Relaxed point defects in MgCa3Se4 (Cmmm)

Each is one defect in a periodic cell, named by the atoms that it adds and removes. Nearby atoms may have rearranged, and its site needn't be the most stable one. Unless it was free, the lattice is the bulk crystal's, which may come from another functional.

One interstitial Se atom (Ca18Mg6Se25, charge -2), loosely relaxed in r2SCAN+rVV10:
49
Lattice="-4.1009 5.8066 8.203 -4.1009 -5.8066 8.203 8.2019 0 8.203" pbc="T T T"
Se 1.866 0.034 2.13
Mg 0.059 0.011 4.141
Se -1.738 0.04 6.137
Ca -2.037 2.947 6.142
Ca -2.064 -2.853 6.154
Se 1.985 -0.01 6.157
Se -4.056 -3.006 8.247
Se -0.012 -2.792 8.231
Mg 0.083 0.014 8.16
Ca 4.109 0.099 8.171
Se -0.046 2.773 8.245
Se -4.083 2.991 8.189
Ca -3.86 0.005 8.268
Se 6.349 0.035 10.157
Ca 2.03 2.965 10.247
Ca -2.051 -2.884 10.286
Ca 2.063 -2.838 10.261
Se 1.974 0.069 10.257
Ca -2.075 2.932 10.282
Se -1.923 0.014 10.356
Mg 0.071 -0.109 12.074
Se -0.007 3.138 12.149
Ca -4.329 0.007 12.234
Ca 4.36 0.005 12.152
Ca -0.009 -5.712 12.333
Se -4.146 -3.002 12.252
Se 4.149 -3.044 12.253
Se 0.003 -2.785 12.336
Se -4.122 2.992 12.311
Se 4.114 3.017 12.266
Ca 2.139 -2.872 14.345
Se 2.865 -0.223 14.291
Ca 2.006 2.708 14.343
Ca -2.146 -2.867 14.355
Se -2.831 -0.201 14.395
Se -6.452 0.036 14.36
Se 0.024 0.77 14.369
Ca -1.998 2.694 14.366
Mg 4.051 -5.797 16.353
Se -0.014 -2.786 16.373
Ca -4.35 0.002 16.531
Se -0.005 3.151 16.562
Mg -0.081 -0.12 16.65
Se 1.929 0.013 18.349
Ca 2.052 -2.884 18.412
Ca 2.071 2.932 18.418
Se -1.981 0.067 18.452
Mg -0.079 0.014 20.549
Se -1.978 -0.016 22.55

One interstitial Se atom (Ca18Mg6Se25, charge -1, atomic moments summing to 0.6 μB), loosely relaxed in r2SCAN+rVV10:
49
Lattice="-4.1009 5.8066 8.203 -4.1009 -5.8066 8.203 8.2019 0 8.203" pbc="T T T"
Se 1.865 0.038 2.126
Mg 0.047 0.016 4.142
Se -1.791 0.032 6.131
Ca -2.061 2.936 6.143
Ca -2.042 -2.867 6.153
Se 1.976 0.01 6.156
Mg 0.07 0.02 8.128
Se -4.07 -2.973 8.22
Se -0.004 -2.778 8.226
Ca 4.123 0.062 8.166
Se -0.036 2.807 8.223
Ca -3.893 0.023 8.269
Se 1.993 0.046 10.226
Se 6.345 0.038 10.163
Ca -2.063 -2.884 10.271
Ca 2.069 -2.863 10.251
Se -1.938 0.025 10.321
Ca -2.075 2.944 10.268
Ca 2.025 2.941 10.253
Mg 0.063 -0.141 11.944
Ca 4.342 0.023 12.147
Ca -4.3 0.026 12.243
Se -0.012 3.047 12.192
Ca -0.021 -5.747 12.334
Se -4.13 -2.97 12.283
Se 4.136 -3.004 12.274
Se 0.003 -2.813 12.302
Se -4.107 3.006 12.31
Se 4.103 3.029 12.272
Ca 2.099 -2.829 14.347
Se 2.758 -0.083 14.29
Ca 1.977 2.744 14.342
Ca -2.104 -2.828 14.358
Se -2.718 -0.068 14.411
Se -6.404 0.032 14.368
Se 0.038 0.443 14.358
Ca -1.975 2.751 14.364
Mg 4.059 -5.791 16.353
Se -0.011 -2.813 16.407
Se 4.105 3.003 16.393
Ca -4.333 0.023 16.539
Se 0.005 3.052 16.514
Mg -0.074 -0.144 16.766
Ca 2.064 -2.883 18.431
Se 1.94 0.024 18.384
Ca 2.073 2.942 18.433
Se -1.997 0.046 18.482
Mg -0.066 0.021 20.578
Se -1.973 0.007 22.548

One interstitial Ca atom (Ca19Mg6Se24, charge +2), relaxed in r2SCAN+rVV10:
49
Lattice="-4.1009 5.8066 8.203 -4.1009 -5.8066 8.203 8.2019 0 8.203" pbc="T T T"
Ca 0.412 -0.256 4.067
Mg -1.993 1.36 4.114
Ca -1.95 -2.93 6.126
Se 2.159 -0.086 6.244
Se -1.941 0.003 6.167
Ca -1.985 3.07 6.453
Se -3.988 -3.009 8.15
Se 0.093 -2.86 8.159
Mg 0.126 -0.075 8.243
Ca 4.198 -0.073 8.227
Ca -4.053 0.001 8.234
Se 0.141 2.747 8.221
Se -4.06 2.981 8.294
Ca -1.937 -2.976 10.194
Ca 2.107 -3.003 10.224
Se -1.872 -0.091 10.223
Se 1.959 -0.086 10.225
Se 6.285 -0.001 10.268
Ca -1.903 2.79 10.268
Ca 2.149 2.82 10.265
Se 4.152 -3.067 12.318
Se -4.075 -3.007 12.28
Se 0.065 -2.908 12.281
Ca 3.759 -0.274 12.349
Ca -4.014 -0.077 12.29
Mg 0 -0.08 12.296
Se -3.986 2.772 12.303
Se 0.125 2.752 12.319
Se 4.247 2.849 12.334
Ca -1.965 -2.987 14.337
Se -1.855 -0.093 14.322
Se -6.159 0.017 14.34
Ca 2.089 -3.01 14.351
Ca -1.913 2.796 14.373
Ca 2.124 2.825 14.408
Se 1.938 -0.084 14.451
Mg -8.048 0.007 16.341
Se 0.029 -2.903 16.37
Ca -3.907 -0.036 16.365
Mg 0.032 -0.033 16.417
Se 0.09 2.773 16.438
Ca 2.119 -2.745 18.174
Se -6.014 -0.079 18.311
Se -1.811 -0.091 18.472
Se 2.008 0.007 18.474
Ca 2.103 2.867 18.502
Ca -3.931 -0.08 20.505
Mg 0.092 0.016 20.518
Se -1.812 -0.088 22.572

Se in place of one Ca atom (Ca17Mg6Se25, charge -2), relaxed in r2SCAN+rVV10:
48
Lattice="-4.1009 5.8066 8.203 -4.1009 -5.8066 8.203 8.2019 0 8.203" pbc="T T T"
Se 1.76 0.057 2.172
Mg 0.009 0.025 4.108
Ca -2.045 -2.922 6.137
Se -1.951 0.019 6.123
Se 1.959 0.001 6.108
Ca -2.061 2.979 6.152
Mg -0.121 -0.352 8.075
Mg -4.047 -5.761 8.198
Se -0.015 -2.901 8.184
Ca -4.097 0.035 8.223
Ca 4.037 0.059 8.195
Se 0.373 2.145 8.547
Ca -1.942 3.015 10.148
Ca 2.01 -2.908 10.241
Se 6.2 0.043 10.229
Ca -2.053 -2.915 10.253
Se -2.004 0 10.263
Se 1.954 -0.01 10.311
Ca 2.182 3.047 10.37
Ca -0.028 -5.754 12.215
Se -4.117 -2.93 12.322
Se 4.088 -2.869 12.293
Se -0.026 -2.815 12.322
Mg -0.001 0.045 12.254
Ca 4.092 0.025 12.298
Se 0.033 2.918 12.294
Se -4.081 2.978 12.28
Se 4.141 2.958 12.347
Ca -4.099 0.024 12.426
Se -6.495 0.081 14.192
Se -1.735 0.072 14.209
Ca 2.037 -2.859 14.346
Ca -2.049 2.898 14.342
Se 2.075 -5.758 14.381
Se 2.003 0.05 14.37
Ca 2.044 2.957 14.368
Ca -2.14 -2.78 14.453
Se -4.416 -1.5 16.058
Se 4.096 -2.932 16.395
Se 0.023 -2.761 16.418
Mg -0.055 0.064 16.392
Se -0.003 2.886 16.415
Se 4.098 3.004 16.408
Se 1.983 0.045 18.441
Ca 2.07 -2.858 18.464
Se -1.825 0.067 18.54
Ca 2.057 2.945 18.464
Mg -0.038 0.115 20.465

Se in place of one Ca atom (Ca17Mg6Se25, charge -4), relaxed in r2SCAN+rVV10:
48
Lattice="-4.1009 5.8066 8.203 -4.1009 -5.8066 8.203 8.2019 0 8.203" pbc="T T T"
Se 1.755 -0.001 2.178
Mg 0.021 0.025 4.174
Se -1.955 -0.033 6.108
Se 1.988 -0.025 6.117
Ca -2.055 -2.976 6.18
Se 6.074 0.03 6.181
Ca -1.858 3.155 6.37
Mg -0.037 -0.334 8.123
Se -0.017 -2.85 8.232
Ca 4.033 0.035 8.198
Se -4.107 3.014 8.229
Ca -4.023 0.027 8.261
Se -0.018 2.085 8.346
Se 6.217 0.021 10.218
Ca -1.995 2.929 10.219
Ca 1.984 2.981 10.169
Ca -2.069 -2.939 10.299
Ca 2.028 -2.923 10.258
Se 2.054 -0.03 10.341
Se -2.101 -0.053 10.418
Mg 0.089 0.016 12.069
Ca -0.042 -5.765 12.21
Se -4.14 -2.995 12.329
Se -0.016 -2.852 12.322
Se 4.08 -2.859 12.286
Ca 4.153 0.046 12.33
Se -4.095 2.926 12.345
Se 0.039 2.939 12.268
Se 4.084 2.954 12.293
Ca -4.08 -0.041 12.838
Se -6.793 0.087 14.066
Se -1.37 0.094 14.089
Ca 2.038 -2.87 14.345
Ca 2.069 2.933 14.34
Se 2.147 0.03 14.417
Ca -2.04 2.846 14.384
Ca -2.261 -2.66 14.57
Se -4.1 -0.692 15.627
Se 4.081 -2.955 16.43
Se 0.007 -2.806 16.416
Mg -8.154 0.025 16.395
Mg 0.01 0.036 16.382
Se 0.025 2.881 16.428
Se 1.951 0.027 18.401
Ca 2.039 -2.862 18.503
Se -1.886 0.044 18.478
Ca 2.063 2.912 18.499
Mg -0.139 0.011 20.33

Se in place of one Ca atom (Ca17Mg6Se25, charge -1, atomic moments summing to 0.6 μB), relaxed in r2SCAN+rVV10:
48
Lattice="-4.1009 5.8066 8.203 -4.1009 -5.8066 8.203 8.2019 0 8.203" pbc="T T T"
Se 1.752 0.076 2.203
Mg -0.053 0.026 4.196
Ca -2.038 -2.906 6.169
Se -1.958 0.024 6.158
Se 1.938 0.03 6.152
Ca -2.026 2.977 6.217
Se 0.303 2.47 8.122
Se -4.098 -2.956 8.207
Se -0.001 -2.864 8.193
Mg -0.066 -0.284 8.23
Ca 4.075 0.032 8.193
Ca -2.028 -2.887 10.233
Ca 2.066 -2.933 10.199
Se -1.957 0.028 10.236
Se 6.223 0.027 10.248
Ca -2.078 2.952 10.232
Se 1.937 0.011 10.27
Ca 2.142 2.974 10.279
Se 0.064 -2.835 12.244
Se 0.012 2.887 12.245
Se -4.091 -2.918 12.341
Se 4.112 -2.916 12.294
Mg 0.01 0.044 12.299
Ca 4.096 0.013 12.299
Se -4.108 2.988 12.311
Se 4.144 2.951 12.331
Ca -4.093 0.032 12.385
Se -6.428 0.054 14.227
Ca 2.08 -2.885 14.337
Ca -1.916 -2.819 14.266
Se -1.807 0.031 14.25
Se 1.981 0.025 14.35
Ca 2.049 2.928 14.328
Ca -2.057 2.891 14.357
Mg 4.057 -5.779 16.393
Se 0.056 -2.798 16.401
Mg -0.056 0.024 16.386
Ca 4.089 0.021 16.407
Se 0.019 2.861 16.381
Se 4.069 2.992 16.401
Se -4.743 -1.163 16.547
Se 1.997 0.023 18.446
Ca 2.079 -2.874 18.477
Se -1.813 0.019 18.514
Ca 2.046 2.921 18.459
Ca -4.083 0.022 20.409
Mg -0.023 0.026 20.437
Se -1.995 0.022 22.561

Se in place of one Mg atom (Ca18Mg5Se25, charge +2), relaxed in r2SCAN+rVV10:
48
Lattice="-4.1009 5.8066 8.203 -4.1009 -5.8066 8.203 8.2019 0 8.203" pbc="T T T"
Se 1.867 0.005 1.955
Mg -0.002 0.009 4.152
Ca -2.027 -2.88 6.123
Se -1.98 0.002 6.137
Se 1.946 0.002 6.111
Ca -2.03 2.886 6.124
Se -4.097 -5.802 8.207
Se -4.099 -3.11 8.199
Se -0.006 -2.826 8.188
Mg 0.015 0.001 8.189
Ca 4.036 0.002 8.209
Se -0.006 2.832 8.187
Ca 2.047 -2.9 10.244
Se -1.956 0.004 10.206
Se 6.346 0.002 10.179
Ca 2.048 2.902 10.242
Ca -2.022 -2.876 10.256
Se 1.929 0.001 10.265
Ca -2.027 2.884 10.254
Se -4.098 -2.972 12.287
Se 4.096 -2.97 12.309
Se -0.002 -2.858 12.299
Ca -4.034 0.004 12.266
Mg -0.001 0.001 12.297
Ca 4.027 0.002 12.332
Se -0.002 2.861 12.297
Se -4.099 2.977 12.286
Se 4.095 2.973 12.308
Ca 2.023 -2.882 14.342
Se -1.928 0.002 14.329
Ca 2.022 2.881 14.34
Ca -2.048 -2.899 14.352
Se -6.344 0.003 14.415
Se 1.952 0 14.392
Ca -2.052 2.903 14.351
Se 0.004 -2.829 16.406
Ca -4.036 0.004 16.384
Mg -0.018 0.005 16.408
Ca 4.099 0.006 16.401
Se 0.003 2.83 16.406
Se 4.097 3.111 16.398
Ca 2.023 -2.881 18.472
Se -1.948 0.001 18.481
Se 1.976 0 18.461
Ca 2.025 2.882 18.472
Ca -4.093 0.002 20.507
Mg -0.007 -0.004 20.455
Se -1.877 -0.002 22.631

Se in place of one Mg atom (Ca18Mg5Se25, charge -2), relaxed in r2SCAN+rVV10:
48
Lattice="-4.1009 5.8066 8.203 -4.1009 -5.8066 8.203 8.2019 0 8.203" pbc="T T T"
Se 1.83 0.007 2.872
Mg -0.355 0.006 4.183
Ca -2.135 -2.971 6.185
Se -1.998 -0.002 6.191
Ca -2.136 2.968 6.184
Se 1.962 0.004 6.255
Se 0.007 -2.814 8.158
Mg -0.006 0.004 8.206
Ca 4.173 0.002 8.208
Se 0.009 2.82 8.157
Ca -2.137 -3.056 10.143
Ca -2.14 3.065 10.138
Ca 2.023 -2.891 10.22
Se -1.911 0.003 10.198
Se 1.933 0.003 10.234
Ca 2.023 2.895 10.219
Se 6.105 0.001 10.366
Se -0.024 -2.818 12.242
Ca -4.06 0.003 12.155
Mg -0.017 0.001 12.218
Se -0.023 2.825 12.24
Se 4.049 -2.971 12.277
Se -4.179 -2.928 12.302
Ca 4.025 0.002 12.33
Se -4.178 2.933 12.3
Se 4.047 2.974 12.278
Se -6.172 -0.002 14.041
Se -1.904 0.004 14.241
Ca -2.071 -2.933 14.278
Ca 2.028 -2.923 14.343
Se 1.861 0.001 14.3
Ca -2.073 2.94 14.277
Ca 2.026 2.924 14.344
Ca -3.951 0 16.223
Se -0.047 -2.821 16.367
Se 3.996 -2.769 16.374
Mg 0.025 0.001 16.357
Ca 4.025 0.003 16.403
Se -0.048 2.828 16.368
Se 3.995 2.771 16.37
Se -6.63 -0.001 16.867
Ca 2.02 -2.923 18.425
Se -1.976 0.003 18.397
Se 1.846 0 18.415
Ca 2.022 2.925 18.422
Mg -0.034 0 20.515
Ca -3.945 0.001 20.598
Se -1.939 0.001 22.532

Se in place of one Mg atom (Ca18Mg5Se25, charge -4), loosely relaxed in r2SCAN+rVV10:
48
Lattice="-4.1009 5.8066 8.203 -4.1009 -5.8066 8.203 8.2019 0 8.203" pbc="T T T"
Se 1.898 0.013 2.027
Ca 3.896 -0.001 3.922
Mg -0.068 0.033 4.003
Ca -2.023 -2.903 6.179
Se -1.958 0.047 6.154
Se 1.825 0.012 6.195
Ca -2.225 3.165 6.312
Mg -0.03 0.028 8.126
Se 0.035 -2.8 8.224
Ca 4.086 0.024 8.246
Se 0.012 2.863 8.202
Se -4.106 2.362 8.507
Ca -2.092 -2.955 10.212
Se -1.752 -0.035 10.176
Ca -2.048 2.938 10.241
Ca 2.052 -2.914 10.292
Se 1.959 0.013 10.279
Ca 2.04 2.945 10.292
Se 6.089 -0.04 10.402
Ca -3.881 0.04 11.979
Se -4.12 -2.966 12.314
Se -0.04 -2.754 12.267
Mg 0.044 0.015 12.322
Se 0.021 2.817 12.335
Se 4.076 2.945 12.283
Se -4.049 3.083 12.309
Se 4.082 -3.027 12.373
Ca 4.063 0.029 12.393
Se -5.527 0.204 14.008
Se 1.467 -5.619 14.132
Ca -2.062 -2.896 14.335
Se -1.831 0.006 14.338
Ca 2.002 -2.924 14.388
Se 1.913 0.039 14.364
Ca -2.033 2.905 14.359
Ca 2.235 3.192 14.55
Se 4.138 5.109 15.346
Se 4.083 -2.988 16.4
Se -0.05 -2.809 16.432
Ca 4.054 -0.236 16.379
Ca -4.134 0.03 16.376
Mg 0.01 0.01 16.445
Se -0.005 2.854 16.444
Se -2.023 0.021 18.374
Ca 2.049 -2.972 18.464
Se 1.857 -0.079 18.48
Ca 2.056 2.866 18.508
Mg 0.112 0.01 21.135

Se in place of one Mg atom (Ca18Mg5Se25, charge +1, atomic moments summing to 0.7 μB), relaxed in r2SCAN+rVV10:
48
Lattice="-4.1009 5.8066 8.203 -4.1009 -5.8066 8.203 8.2019 0 8.203" pbc="T T T"
Se 1.856 0.007 1.961
Mg -0.008 0.005 4.142
Ca -2.055 -2.87 6.149
Se -1.935 0.003 6.102
Se 1.954 0.004 6.115
Ca -2.054 2.876 6.147
Se -4.099 -5.803 8.203
Se -0.001 -2.827 8.194
Mg 0.006 0.003 8.191
Ca 4.059 -0.001 8.202
Se -0.003 2.832 8.193
Ca -2.052 -2.864 10.238
Ca 2.05 -2.899 10.248
Se 6.348 0.001 10.167
Ca -2.054 2.876 10.235
Ca 2.047 2.902 10.247
Se -1.907 0.005 10.258
Se 1.947 0.002 10.25
Se -4.102 -2.962 12.297
Se 4.101 -2.965 12.3
Se -0.001 -2.87 12.298
Ca -4.05 0.002 12.268
Mg -0.001 0.002 12.298
Ca 4.045 -0.001 12.33
Se -0.003 2.873 12.296
Se -4.103 2.969 12.296
Se 4.1 2.964 12.298
Ca -2.052 -2.897 14.349
Se -1.948 0.003 14.344
Se 1.904 0 14.339
Ca -2.05 2.904 14.348
Ca 2.053 -2.872 14.36
Se -6.349 0.003 14.429
Ca 2.048 2.87 14.356
Se 0 -2.829 16.403
Se 4.101 -2.803 16.401
Ca -4.06 0.003 16.391
Mg -0.008 0.001 16.405
Ca 4.099 0 16.4
Se -0.001 2.83 16.402
Se 4.098 2.807 16.398
Ca 2.054 -2.871 18.448
Ca 2.05 2.873 18.447
Se -1.958 0.001 18.478
Se 1.931 0.002 18.496
Ca -4.097 0.001 20.504
Mg 0.003 -0.001 20.458
Se -1.862 -0.002 22.632

Se in place of one Mg atom (Ca18Mg5Se25, charge -1, atomic moments summing to 0.6 μB), relaxed in r2SCAN+rVV10:
48
Lattice="-4.1009 5.8066 8.203 -4.1009 -5.8066 8.203 8.2019 0 8.203" pbc="T T T"
Se 1.776 0.009 2.708
Mg -0.351 -0.001 4.171
Ca -2.115 -2.942 6.147
Ca -2.117 2.939 6.146
Se -1.993 -0.002 6.189
Se 1.94 0.004 6.219
Se -0.02 -2.85 8.173
Mg 0.004 0.004 8.189
Ca 4.165 0.002 8.201
Se -0.023 2.859 8.173
Ca -2.089 -2.916 10.222
Ca 2.03 -2.897 10.221
Se -1.91 0.004 10.209
Se 1.91 0.002 10.223
Ca -2.096 2.926 10.22
Ca 2.027 2.9 10.22
Se 6.099 0 10.372
Ca -4.063 0.002 12.171
Se 4.055 -2.975 12.278
Se -4.153 -2.941 12.303
Se -0.011 -2.822 12.27
Mg 0.002 0 12.251
Ca 4.01 0.001 12.318
Se -0.013 2.831 12.269
Se -4.154 2.944 12.303
Se 4.052 2.976 12.277
Se -6.203 -0.003 14.017
Ca -2.066 -2.924 14.309
Se -1.913 0.004 14.259
Se 1.89 0 14.332
Ca -2.066 2.931 14.308
Ca 2.048 -2.934 14.358
Ca 2.049 2.936 14.358
Ca -4.01 0.006 16.228
Se -0.033 -2.821 16.376
Se 4.074 -2.84 16.404
Mg 0.017 0.001 16.366
Ca 4.05 0.001 16.401
Se -0.032 2.827 16.376
Se 4.072 2.835 16.402
Se -6.826 0.015 16.745
Ca 2.024 -2.931 18.433
Se -1.992 0.002 18.386
Se 1.876 -0.002 18.402
Ca 2.026 2.93 18.43
Mg -0.067 -0.001 20.487
Ca -3.982 0.002 20.581
Se -1.958 0.002 22.514

Ca in place of one Se atom (Ca19Mg6Se23, charge +2), loosely relaxed in r2SCAN+rVV10:
48
Lattice="-4.1009 5.8066 8.203 -4.1009 -5.8066 8.203 8.2019 0 8.203" pbc="T T T"
Ca 0.522 -0.002 1.965
Mg -0.07 0.006 4.985
Ca -1.983 -2.907 6.137
Ca -1.986 2.912 6.14
Se 2.059 -0.001 6.291
Se -2.116 0.003 6.378
Se 0.077 -2.8 8.152
Se 0.077 2.796 8.151
Se -4.02 -3.359 8.264
Ca 4.122 0.001 8.254
Se -4.016 3.365 8.267
Mg 0.104 -0.002 8.377
Ca -1.847 -2.866 10.227
Se -1.948 0.001 10.228
Ca -1.844 2.866 10.23
Ca 2.101 -2.905 10.26
Se 1.943 -0.001 10.325
Ca 2.101 2.905 10.26
Se 5.963 0.005 10.398
Se -3.996 -3.294 12.226
Ca -3.969 -0.007 12.236
Se -3.993 3.307 12.224
Se 0.059 -2.803 12.309
Se 0.062 2.795 12.313
Se 4.126 -3.024 12.362
Mg 0.061 -0.003 12.357
Ca 4.005 0.002 12.403
Se 4.123 3.028 12.362
Se -6.034 0.004 14.154
Se -1.93 0 14.308
Ca -1.961 -2.9 14.351
Ca 2.05 -2.913 14.374
Ca -1.961 2.899 14.351
Ca 2.052 2.917 14.376
Se 1.969 0.002 14.458
Se 0.04 -2.811 16.42
Ca -4.06 -0.001 16.418
Mg 0.001 0.001 16.386
Se 0.041 2.813 16.421
Ca 4.036 -0.01 16.496
Se -1.896 -0.001 18.377
Ca 2.017 -2.936 18.489
Se 2.023 0.006 18.477
Ca 2.022 2.942 18.488
Ca -4.198 -0.003 20.32
Mg -0.019 0.002 20.269
Se -2.132 0.004 22.331
Mg -0.014 0.002 23.561

Ca in place of one Se atom (Ca19Mg6Se23, charge +4), relaxed in r2SCAN+rVV10:
48
Lattice="-4.1009 5.8066 8.203 -4.1009 -5.8066 8.203 8.2019 0 8.203" pbc="T T T"
Ca 0.232 -0.007 1.994
Mg -0.1 -0.008 5.068
Ca -1.984 -2.909 6.137
Ca -1.972 2.9 6.125
Se 2.059 -0.002 6.305
Se -2.137 -0.004 6.426
Se 0.062 -2.871 8.162
Se 0.064 2.876 8.161
Se -3.955 -3.492 8.321
Ca 4.079 0.001 8.271
Se -3.964 3.451 8.316
Mg 0.1 0.002 8.375
Ca -1.867 -2.721 10.212
Se -1.967 0.004 10.193
Ca -1.861 2.726 10.215
Ca 2.108 -2.901 10.26
Se 1.893 0.004 10.333
Ca 2.111 2.907 10.261
Se 5.817 0.001 10.424
Se -3.943 -3.441 12.16
Ca -3.972 0.016 12.186
Se -3.951 3.423 12.161
Se 0.041 -2.884 12.278
Mg 0.102 0 12.329
Se 0.041 2.894 12.276
Se 4.118 -3.065 12.388
Se 4.121 3.064 12.384
Ca 3.958 0 12.453
Se -5.928 -0.007 14.158
Se -1.844 0.002 14.169
Ca -1.953 -2.912 14.339
Ca -1.953 2.913 14.34
Ca 2.055 -2.921 14.396
Ca 2.048 2.928 14.386
Se 1.938 0.004 14.462
Ca -3.799 0.002 16.155
Se 0.032 -2.785 16.416
Mg 0.025 0.001 16.397
Se 0.032 2.788 16.414
Ca 3.993 0.06 16.487
Se -2.002 0.003 18.388
Ca 1.983 -2.944 18.492
Se 2.004 0.001 18.485
Ca 1.971 2.947 18.498
Mg -0.055 0 20.236
Ca -4.014 0.006 20.549
Se -2.092 0.002 22.453
Mg 0.091 -0.013 23.509

Ca in place of one Se atom (Ca19Mg6Se23, charge +3, atomic moments summing to 0.2 μB), loosely relaxed in r2SCAN+rVV10:
48
Lattice="-4.1009 5.8066 8.203 -4.1009 -5.8066 8.203 8.2019 0 8.203" pbc="T T T"
Ca 0.422 0 1.98
Mg -0.098 0.004 5.025
Ca -1.984 -2.908 6.138
Ca -1.987 2.91 6.142
Se 2.059 -0.001 6.285
Se -2.127 0.002 6.407
Se 0.073 -2.83 8.157
Se 0.074 2.83 8.157
Se -3.996 -3.428 8.289
Ca 4.1 0.001 8.258
Se -3.996 3.433 8.29
Mg 0.107 0.001 8.373
Ca -1.855 -2.808 10.221
Se -1.957 0.001 10.217
Ca -1.855 2.808 10.223
Ca 2.113 -2.901 10.259
Se 1.922 0 10.33
Ca 2.112 2.902 10.259
Se 5.905 0.003 10.412
Se -3.971 -3.364 12.202
Ca -3.97 -0.011 12.221
Se -3.971 3.376 12.199
Se 0.055 -2.837 12.292
Mg 0.076 0 12.348
Se 0.057 2.835 12.294
Se 4.126 -3.046 12.373
Ca 3.98 0.002 12.43
Se 4.124 3.048 12.374
Se -5.982 0.001 14.166
Ca -1.952 -2.908 14.347
Se -1.897 0 14.257
Ca -1.953 2.907 14.346
Ca 2.052 -2.917 14.377
Ca 2.053 2.92 14.378
Se 1.951 0.001 14.466
Ca -3.946 0 16.305
Se 0.045 -2.801 16.42
Mg 0.004 0.001 16.39
Se 0.046 2.804 16.419
Ca 4.012 -0.007 16.493
Se -1.94 0 18.38
Ca 2.003 -2.942 18.497
Se 2.017 0.002 18.486
Ca 2.006 2.945 18.496
Mg -0.038 0.002 20.243
Ca -4.135 -0.001 20.397
Se -2.131 0.003 22.366
Mg 0.018 0.003 23.52

Ca in place of one Se atom (Ca19Mg6Se23, charge +1, atomic moments summing to 0.4 μB), loosely relaxed in r2SCAN+rVV10:
48
Lattice="-4.1009 5.8066 8.203 -4.1009 -5.8066 8.203 8.2019 0 8.203" pbc="T T T"
Ca 0.53 0.001 1.95
Mg -0.039 0.002 4.841
Ca -1.989 -2.909 6.141
Ca -1.99 2.91 6.145
Se -2.051 0.002 6.34
Se 2.04 -0.001 6.287
Se 0.072 -2.805 8.161
Ca 4.122 0.001 8.239
Se 0.074 2.805 8.159
Se -4.027 -3.198 8.258
Ca -4.137 -0.008 8.275
Mg 0.099 0.002 8.336
Se -4.023 3.204 8.26
Ca -1.872 -2.848 10.235
Se -1.918 0.002 10.246
Ca -1.867 2.85 10.237
Ca 2.098 -2.907 10.258
Se 1.947 0 10.317
Ca 2.097 2.91 10.259
Se 5.968 0.002 10.376
Se -4.008 -3.153 12.239
Se -4.008 3.154 12.239
Se 4.126 -3.009 12.349
Se 0.06 -2.801 12.315
Ca -3.993 -0.001 12.25
Se 0.064 2.798 12.318
Se 4.125 3.014 12.35
Mg 0.054 -0.002 12.359
Ca 4.023 0.003 12.399
Se -6.084 0.002 14.179
Ca -1.974 -2.897 14.348
Se -1.929 -0.001 14.332
Ca -1.973 2.895 14.349
Ca 2.065 -2.903 14.375
Se 1.966 0.002 14.445
Ca 2.066 2.907 14.378
Se 0.04 -2.818 16.417
Ca -4.087 0.001 16.446
Mg 0.006 0.002 16.396
Se 0.042 2.821 16.418
Se -1.884 0.001 18.392
Ca 2.041 -2.926 18.483
Se 1.998 0.001 18.46
Ca 2.043 2.927 18.482
Ca -4.214 -0.002 20.318
Mg -0.005 0.003 20.305
Se -2.101 0.004 22.339
Mg -0.03 -0.001 23.7

Mg in place of one Se atom (Ca18Mg7Se23, charge +2), relaxed in r2SCAN+rVV10:
48
Lattice="-4.1009 5.8066 8.203 -4.1009 -5.8066 8.203 8.2019 0 8.203" pbc="T T T"
Mg 0.718 -0.569 2.025
Mg -0.129 0.184 4.686
Ca -1.998 -2.853 6.114
Se 1.978 0.012 6.232
Ca -2.027 2.971 6.173
Se -2.035 0.049 6.322
Se -4.083 -3.05 8.171
Se 0.013 -2.863 8.185
Ca 4.138 0.021 8.245
Se 0.058 2.834 8.186
Mg 0.077 -0.047 8.294
Se -4.002 3.27 8.299
Ca -2.033 -3.028 10.23
Ca 2.069 -2.905 10.247
Se -1.936 -0.144 10.244
Se 1.97 -0.001 10.289
Se 6.313 0.03 10.348
Ca -1.834 2.622 10.251
Ca 2.106 2.911 10.262
Se -3.98 3.199 12.219
Ca -0.067 5.782 12.238
Se -4.062 -3.005 12.328
Se 4.12 -2.973 12.313
Se -0.006 -2.869 12.267
Ca -4.026 -0.003 12.266
Mg 0.06 -0.038 12.335
Ca 4.093 0.023 12.345
Se 0.057 2.822 12.323
Se 4.134 3.016 12.336
Se -6.141 0.06 14.243
Ca 2.027 -2.872 14.319
Se -1.904 0.014 14.316
Ca -1.979 -2.886 14.367
Se 1.968 0.024 14.389
Ca -1.994 2.912 14.369
Ca 2.085 2.922 14.379
Ca -4.03 -0.009 16.343
Se 0.048 -2.814 16.421
Mg 0.015 0.015 16.394
Se 0.041 2.852 16.418
Ca 4.053 -0.041 16.454
Se -1.957 0.003 18.419
Ca 2.068 -2.891 18.478
Se 1.974 0.025 18.462
Ca 2.038 2.921 18.477
Mg -0.016 0.016 20.356
Se -2.057 0.02 22.412
Mg -0.058 0.171 23.91
